Relaxed point defects in In2MgP4S12 (P2)

Each is one defect in a periodic cell, named by the atoms that it adds and removes. Nearby atoms may have rearranged, and its site needn't be the most stable one. Unless it was free, the lattice is the bulk crystal's, which may come from another functional.

S in place of one P atom (In6Mg3P11S37, charge +3), loosely relaxed in r2SCAN+rVV10:
57
Lattice="8.0193 0 -6.5165 0 10.5495 0 10.2091 0 6.6207" pbc="T T T"
In 8.094 3.516 -6.381
S 9.231 1.627 -5.052
S 8.929 8.95 -4.918
S 9.105 5.374 -4.792
S 7.899 0.192 -4.731
S 6.039 3.724 -4.747
S 13.933 0.033 -1.564
S 5.065 1.593 -1.582
S 2.053 3.593 -1.58
S 14.171 6.905 -1.598
S 2.166 7.033 -1.569
S 8.146 3.544 -1.546
S 14.234 3.474 -1.488
S 4.992 5.212 -1.527
S 11.054 5.237 -1.493
S 8.158 6.976 -1.501
S 5.067 8.838 -1.508
S 8.043 10.536 -1.438
S 10.946 1.611 -1.328
S 11.058 8.858 -1.336
P 3.016 5.248 -0.997
P 9.055 5.21 -0.969
P 15.122 5.181 -1.004
P 6.116 10.537 -0.964
P 12.072 0.028 -0.871
Mg 15.101 8.831 -0.231
In 6.067 3.237 0.125
In 12.137 3.325 0.148
In 6.059 7.052 0.138
Mg 8.973 8.856 0.142
Mg 3.057 9 0.091
In 12.128 7.041 0.176
S 16.429 0.509 0.291
P 9.152 5.228 1.237
P 3.091 5.287 1.215
P 15.267 5.325 1.195
P 5.981 10.543 1.266
P 12.319 0.049 1.383
S 16.158 7.159 1.558
S 10.033 7.019 1.737
S 3.944 7.065 1.733
S 3.959 3.606 1.814
S 7.169 5.21 1.776
S 13.309 5.291 1.802
S 7.06 8.842 1.788
S 13.335 8.879 1.781
S 4.07 10.517 1.786
S 7.032 1.611 1.86
S 13.296 1.7 1.878
S 10.14 3.621 1.876
S 10.277 0.052 2.129
P 10.408 10.231 4.269
S 9.249 8.601 4.613
S 12.244 10.5 4.836
S 9.099 5.154 4.969
S 9.134 1.341 5.151
In 10.256 7.08 6.53

S in place of one P atom (In6Mg3P11S37, charge -1), loosely relaxed in r2SCAN+rVV10:
57
Lattice="8.0193 0 -6.5165 0 10.5495 0 10.2091 0 6.6207" pbc="T T T"
In 7.877 3.266 -6.361
In 7.929 6.963 -6.402
P 7.985 10.491 -5.337
S 8.516 5.126 -4.949
S 8.992 1.571 -4.752
S 9.056 8.793 -4.849
S 6.065 10.444 -4.843
S 5.114 1.63 -1.727
S 11.156 1.633 -1.653
S 8.169 3.604 -1.708
S 14.142 3.604 -1.665
S 11.065 5.246 -1.653
S 8.237 7.052 -1.652
S 8.052 10.522 -1.697
S 14.242 7.043 -1.589
S 5.057 8.887 -1.627
S 11.134 8.888 -1.615
S 14.124 10.548 -1.612
S 4.98 5.249 -1.526
S 2.176 3.552 -1.39
S 2.16 6.981 -1.411
P 6.156 0.015 -1.137
P 12.221 0.023 -1.077
P 15.087 5.247 -1.056
P 9.091 5.266 -1.121
P 3.033 5.234 -0.851
In 6.152 3.272 -0.054
In 6.175 7.131 -0.058
In 12.146 7.107 -0.009
Mg 9.141 9.057 -0.008
In 12.16 3.264 0.052
Mg 3.074 8.984 0.085
Mg 15.174 8.995 0.052
P 6.084 0.038 1.096
P 9.191 5.28 1.091
P 12.076 0.007 1.156
P 15.08 5.227 1.162
S 3.312 5.305 1.436
S 7.227 5.28 1.612
S 13.074 5.263 1.632
S 4.289 7.144 1.64
S 10.047 7.065 1.604
S 7.183 8.914 1.611
S 4.184 0.047 1.66
S 7.172 1.637 1.652
S 13.143 1.608 1.744
S 15.783 3.473 1.741
S 10.083 3.608 1.694
S 15.871 7.027 1.719
S 13.154 8.865 1.652
S 10.18 10.545 1.699
S 4.336 3.624 1.754
S 9.02 5.216 4.912
S 9.251 1.602 5
S 12.185 10.478 4.999
S 9.223 8.801 5.057
P 10.294 10.511 5.573

S in place of one P atom (In6Mg3P11S37, charge -3), loosely relaxed in r2SCAN+rVV10:
57
Lattice="8.0193 0 -6.5165 0 10.5495 0 10.2091 0 6.6207" pbc="T T T"
P 7.898 10.517 -5.43
S 9.208 5.292 -5.227
S 9.006 8.861 -4.958
S 8.948 1.55 -4.776
S 11.345 3.141 -3.911
S 5.135 1.588 -1.929
S 8.305 3.633 -1.711
S 14.17 3.637 -1.676
S 5.116 8.856 -1.745
S 8.087 10.512 -1.72
S 14.072 0.06 -1.591
S 8.25 7.054 -1.587
S 14.238 7.053 -1.571
S 11.157 8.865 -1.55
S 11.15 5.316 -1.547
S 4.969 5.389 -1.471
S 2.175 6.944 -1.508
S 11.015 1.577 -1.401
S 2.347 3.684 -1.339
P 6.159 10.539 -1.255
P 9.146 5.319 -1.06
P 15.148 5.276 -1.076
P 12.19 0.002 -0.993
In 6.062 3.307 -0.313
P 3.025 5.395 -0.166
Mg 3.02 8.993 -0.142
In 0.295 3.292 -0.023
Mg 9.104 9.016 0.004
Mg 15.186 8.974 0
In 12.201 3.315 0.063
In 5.973 7.096 0.082
In 12.157 7.074 0.122
P 6.013 0.079 0.971
P 15.27 5.247 1.135
P 9.196 5.308 1.157
P 12.101 10.534 1.226
S 4.336 4.211 1.348
S 3.806 7.159 1.276
S 4.114 0.097 1.479
S 7.097 1.689 1.495
S 16.118 7.038 1.613
S 7.09 8.94 1.56
S 16.187 3.6 1.692
S 13.286 5.226 1.709
S 7.236 5.257 1.662
S 10.033 7.105 1.681
S 13.212 8.856 1.709
S 16.189 10.476 1.685
S 13.125 1.626 1.791
S 10.181 3.68 1.762
S 10.198 10.474 1.758
S 9.064 5.269 4.848
S 12.128 0.076 4.931
S 9.165 8.905 4.925
S 9.203 1.705 4.976
P 10.229 0.049 5.486
In 10.285 7.06 6.5

S in place of one P atom (In6Mg3P11S37, charge +2, atomic moments summing to 0.7 μB), relaxed in r2SCAN+rVV10:
57
Lattice="8.0193 0 -6.5165 0 10.5495 0 10.2091 0 6.6207" pbc="T T T"
In 8.08 3.336 -6.436
S 9.217 1.625 -4.928
S 9.063 8.846 -4.886
S 9.115 5.269 -4.835
S 6.037 3.747 -4.737
S 8.047 0.061 -4.541
S 13.845 0.017 -1.662
S 5.098 1.58 -1.599
S 2.081 3.578 -1.643
S 8.149 3.57 -1.552
S 14.21 6.949 -1.579
S 2.177 7.01 -1.592
S 14.236 3.514 -1.499
S 5.014 5.204 -1.538
S 11.055 5.257 -1.491
S 8.168 7.003 -1.466
S 5.09 8.837 -1.516
S 8.07 0.002 -1.324
S 10.912 1.63 -1.346
S 10.994 8.855 -1.317
P 3.023 5.226 -1.036
P 9.06 5.231 -0.96
P 15.142 5.21 -0.988
P 12.029 0.031 -0.913
P 6.129 10.53 -0.938
Mg 15.162 8.966 -0.24
In 0.073 7.08 -0.035
Mg 3.051 8.983 0.047
In 6.074 3.236 0.11
In 12.145 3.329 0.125
In 6.056 7.041 0.139
S 16.333 0.635 0.217
In 12.164 7.079 0.165
Mg 8.981 8.87 0.255
P 3.095 5.248 1.177
P 9.164 5.231 1.246
P 15.276 5.345 1.21
P 12.289 0.06 1.348
P 5.946 10.54 1.278
S 16.147 7.181 1.577
S 3.943 7.031 1.701
S 4.008 3.595 1.79
S 7.184 5.208 1.784
S 13.299 5.307 1.779
S 10.06 7.008 1.761
S 7.014 8.834 1.826
S 13.347 8.917 1.753
S 4.029 10.518 1.752
S 6.997 1.61 1.871
S 13.271 1.708 1.852
S 10.141 3.61 1.858
S 10.268 0.039 2.109
P 10.354 10.276 4.303
S 9.259 8.601 4.65
S 12.19 0.001 4.887
S 9.003 1.337 4.977
S 9.12 5.156 5.003

S in place of one P atom (In6Mg3P11S37, charge -2, atomic moments summing to 0.6 μB), loosely relaxed in r2SCAN+rVV10:
57
Lattice="8.0193 0 -6.5165 0 10.5495 0 10.2091 0 6.6207" pbc="T T T"
P 7.919 10.532 -5.421
S 9.209 5.301 -5.233
S 9.022 8.871 -4.938
S 8.907 1.601 -4.759
S 11.473 3.023 -3.892
S 5.116 1.606 -1.891
S 8.355 3.648 -1.784
S 14.187 3.636 -1.651
S 5.094 8.866 -1.745
S 8.072 10.527 -1.707
S 14.067 0.085 -1.594
S 11.159 5.334 -1.558
S 8.25 7.07 -1.607
S 14.24 7.064 -1.573
S 4.957 5.312 -1.462
S 2.165 6.958 -1.511
S 11.16 8.87 -1.532
S 10.991 1.584 -1.355
S 2.273 3.712 -1.354
P 6.144 10.546 -1.247
P 9.162 5.337 -1.084
P 15.147 5.289 -1.064
P 12.193 0.014 -0.977
In 6.202 3.321 -0.38
P 2.956 5.401 -0.177
Mg 3.017 8.963 -0.121
In 0.204 3.318 -0.039
In 6.004 7.093 0.007
Mg 9.109 9.037 0.018
Mg 15.192 9.009 0.003
In 12.218 3.318 0.093
In 12.187 7.097 0.126
P 5.997 0.07 0.98
P 9.205 5.295 1.134
P 15.263 5.269 1.145
S 4.238 4.069 1.236
P 12.106 10.544 1.244
S 3.846 7.035 1.256
S 4.103 0.024 1.522
S 7.042 1.721 1.497
S 7.239 5.248 1.618
S 16.112 7.055 1.63
S 7.085 8.939 1.559
S 16.177 3.617 1.707
S 10.16 3.659 1.749
S 13.274 5.246 1.716
S 10.046 7.089 1.661
S 13.228 8.868 1.715
S 16.214 10.487 1.702
S 13.138 1.633 1.809
S 10.206 10.473 1.782
S 9.066 5.282 4.856
S 9.176 8.91 4.94
S 12.146 0.077 4.954
S 9.19 1.69 4.965
P 10.245 0.058 5.492
In 10.265 7.087 6.513

Mg in place of one In atom (In11Mg7P24S72, charge -1), relaxed in r2SCAN+rVV10:
114
Lattice="2.1898 0 13.1372 8.0193 -10.5495 -6.5165 8.0193 10.5495 -6.5165" pbc="T T T"
P 15.98 0.018 -11.919
S 14.081 -0.019 -11.369
S 10.1 -6.954 -8.19
S 13.095 1.617 -8.177
S 10.112 -3.534 -8.107
S 13.051 -1.689 -8.105
S 16.048 -0.028 -8.14
S 10.149 7.034 -8.122
P 11.002 -5.278 -7.607
P 14.146 -0.006 -7.598
P 11.012 5.251 -7.606
In 8.02 -7.228 -6.517
In 14.075 -3.465 -6.486
Mg 10.992 -1.563 -6.506
In 8.019 3.222 -6.517
In 14.095 3.251 -6.483
P 11.082 -5.301 -5.404
P 7.97 -0.017 -5.404
P 14.019 -0.009 -5.368
P 11.098 5.253 -5.399
S 9.101 -5.281 -4.9
S 11.968 -3.525 -4.879
S 9.005 -1.718 -4.913
S 15.118 -1.697 -4.865
S 6.064 -0.005 -4.862
S 9.102 5.239 -4.889
S 9.045 8.866 -4.899
S 9.012 -8.917 -4.826
S 12.121 -0.041 -4.833
S 9.02 1.618 -4.819
S 15.081 1.608 -4.788
S 12.027 3.6 -4.806
S 5.075 1.615 -1.662
S 8.146 -6.955 -1.643
S 4.991 -5.311 -1.598
S 11.068 -5.314 -1.564
S 8.204 -3.521 -1.57
S 5.05 -1.692 -1.59
S 11.125 -1.691 -1.555
S 8.034 -0.026 -1.629
S 14.109 -0.026 -1.594
S 11.153 1.621 -1.617
S 8.135 3.595 -1.637
S 14.221 3.597 -1.611
S 4.995 5.238 -1.594
S 11.058 5.238 -1.572
S 8.198 7.029 -1.565
S 14.283 -3.517 -1.533
P 9.07 -5.3 -1.053
P 6.136 0.003 -1.083
P 9.066 5.249 -1.052
P 12.211 0.004 -1.045
In 6.074 -3.46 0.032
Mg 3.037 -1.521 0.013
In 6.048 3.27 0.039
In 12.153 -3.46 0.068
Mg 9.115 -1.525 0.051
Mg 15.193 -1.52 0.089
In 12.18 3.27 0.066
Mg 9.114 9.016 0.051
P 6.017 0.004 1.148
P 9.158 -5.3 1.155
P 12.092 0.002 1.186
P 9.162 5.249 1.154
S 3.946 -3.517 1.635
S 10.081 -6.956 1.745
S 7.16 -5.314 1.667
S 13.237 -5.311 1.7
S 10.025 -3.521 1.673
S 7.102 -1.692 1.655
S 13.178 -1.694 1.69
S 4.119 -0.025 1.696
S 10.194 -0.025 1.731
S 7.075 1.62 1.722
S 4.005 3.595 1.711
S 10.092 3.595 1.738
S 7.169 5.24 1.674
S 13.233 5.237 1.695
S 10.03 7.029 1.668
S 13.154 1.613 1.767
S 9.216 -8.916 4.93
S 6.106 -0.042 4.936
S 3.146 1.61 4.893
S 9.206 1.62 4.923
S 6.2 3.601 4.908
S 12.281 3.599 4.935
S 9.127 -5.283 4.999
S 6.259 -3.525 4.98
S 3.109 -1.696 4.965
S 9.221 -1.717 5.011
S 12.163 -0.006 4.964
S 9.126 5.239 4.99
S 9.183 8.867 4.999
P 7.145 -5.301 5.503
P 4.208 -0.008 5.471
P 10.256 -0.017 5.505
P 7.13 5.253 5.5
In 4.15 -3.466 6.585
Mg 10.208 -3.463 6.617
Mg 7.237 -1.564 6.608
In 4.133 3.251 6.588
In 10.209 7.092 6.618
P 7.226 -5.279 7.707
P 4.081 -0.007 7.701
P 7.217 5.251 7.707
S 8.117 -3.535 8.208
S 5.176 -1.691 8.205
S 2.179 -0.027 8.243
S 8.081 7.033 8.224
S 8.128 -6.955 8.289
S 5.132 1.615 8.283
S 8.136 3.598 8.303
S 4.147 -0.02 11.471
P 2.248 0.019 12.022
